Relaxed crystal structures

Ge3TeSe2 (P-3m1), relaxed in PBEsol:
{"group": "P-3m1", "cell": {"a": 3.838, "c": 23.238}, "sites": [["Te", "2c", 0, 0, 0.1051], ["Ge", "2d", "1/3", "2/3", 0.0387], ["Se", "2d", "1/3", "2/3", 0.7575], ["Ge", "2d", "1/3", "2/3", 0.299], ["Ge", "2c", 0, 0, 0.3797], ["Se", "2d", "1/3", "2/3", 0.5641]]}
